Relaxed point defects in Zn16Mg2P6Se9 (F222)

Each is one defect in a periodic cell, named by the atoms that it adds and removes. Nearby atoms may have rearranged, and its site needn't be the most stable one. Unless it was free, the lattice is the bulk crystal's, which may come from another functional.

One Zn vacancy (Mg6P18Se27Zn47), relaxed in r2SCAN+rVV10:
98
Lattice="-8.4708 8.4659 0 -8.4708 -8.4659 0 0 -25.3978 14.1863" pbc="T T T"
P -7.072 -7.073 1.416
P -12.701 -1.377 1.439
P -7.04 -1.389 1.417
P -1.399 -1.393 1.416
P -9.901 1.389 1.417
P -4.24 1.377 1.439
P -9.879 -4.238 1.47
P -4.235 -4.233 1.454
P -7.062 4.238 1.47
Zn -8.471 -8.466 2.692
Zn -5.703 -5.7 2.81
Zn -2.767 -2.766 2.81
Zn -11.3 0.008 2.843
Zn -5.642 -0.008 2.843
Zn -11.283 -5.649 2.872
Zn -14.13 -2.817 2.872
Zn -8.465 -2.828 2.865
Zn -8.477 2.828 2.865
Se -12.706 -9.887 4.246
Se -7.079 -9.851 4.223
Se -15.534 -7.064 4.249
Se -9.863 -7.081 4.223
Se -4.235 -7.045 4.246
Se -9.878 -1.402 4.249
Se -9.896 -12.699 4.25
Se -12.706 -4.233 4.255
Se -7.046 -4.233 4.25
Zn -8.464 -11.283 5.637
Zn -11.293 -8.464 5.639
Zn -5.649 -8.468 5.639
Zn -8.478 -5.649 5.637
Zn -8.471 -16.932 5.674
Zn -11.296 -14.113 5.662
Zn -5.653 -14.114 5.662
Zn -14.117 -11.284 5.662
Zn -2.818 -11.284 5.662
Se -7.059 -18.344 7.076
Se -9.883 -15.519 7.076
Se -4.235 -15.526 7.064
Se -12.706 -12.699 7.064
Se -7.065 -12.699 7.064
Se -1.406 -12.699 7.064
Se -9.883 -9.878 7.052
Se -4.235 -9.872 7.064
Se -7.059 -7.054 7.052
Zn -8.478 -19.749 8.491
Zn -11.293 -16.934 8.489
Zn -5.649 -16.93 8.489
Zn -14.117 -14.113 8.466
Zn -8.464 -14.114 8.491
Zn -2.818 -14.114 8.466
Zn -11.296 -11.284 8.466
Zn -5.653 -11.284 8.466
Zn -8.471 -8.466 8.455
Se -9.878 -23.996 9.879
Se -12.706 -21.165 9.872
Se -7.046 -21.165 9.878
Se -4.235 -18.353 9.882
Se -15.534 -18.334 9.879
Se -9.863 -18.317 9.906
Se -12.707 -15.511 9.882
Se -7.079 -15.547 9.906
Se -9.896 -12.699 9.878
Zn -8.477 -28.226 11.263
Zn -11.3 -25.406 11.285
Zn -5.642 -25.39 11.285
Zn -14.129 -22.581 11.256
Zn -8.465 -22.57 11.263
Zn -2.768 -22.632 11.318
Zn -11.283 -19.749 11.256
Zn -5.703 -19.698 11.318
Zn -8.471 -16.932 11.437
P -7.062 -29.636 12.658
P -9.902 -26.788 12.711
P -4.24 -26.775 12.69
P -12.701 -24.021 12.69
P -7.04 -24.008 12.711
P -1.399 -24.004 12.712
P -9.879 -21.16 12.658
P -4.235 -21.165 12.674
P -7.072 -18.326 12.712
Zn -5.636 -28.208 14.148
Zn -11.306 -22.588 14.148
Zn -8.471 -31.18 14.157
Mg -8.471 -28.251 14.157
Zn -11.306 -28.208 14.166
Zn -14.244 -25.398 14.157
Zn -11.342 -25.398 14.157
Zn -8.471 -25.398 14.157
Zn -5.599 -25.398 14.157
Zn -2.698 -25.398 14.157
Mg -14.128 -22.584 14.161
Zn -5.636 -22.588 14.166
Mg -2.813 -22.584 14.153
Mg -8.471 -22.545 14.157
Mg -11.284 -19.746 14.161
Mg -5.658 -19.746 14.153
Zn -8.471 -19.615 14.157
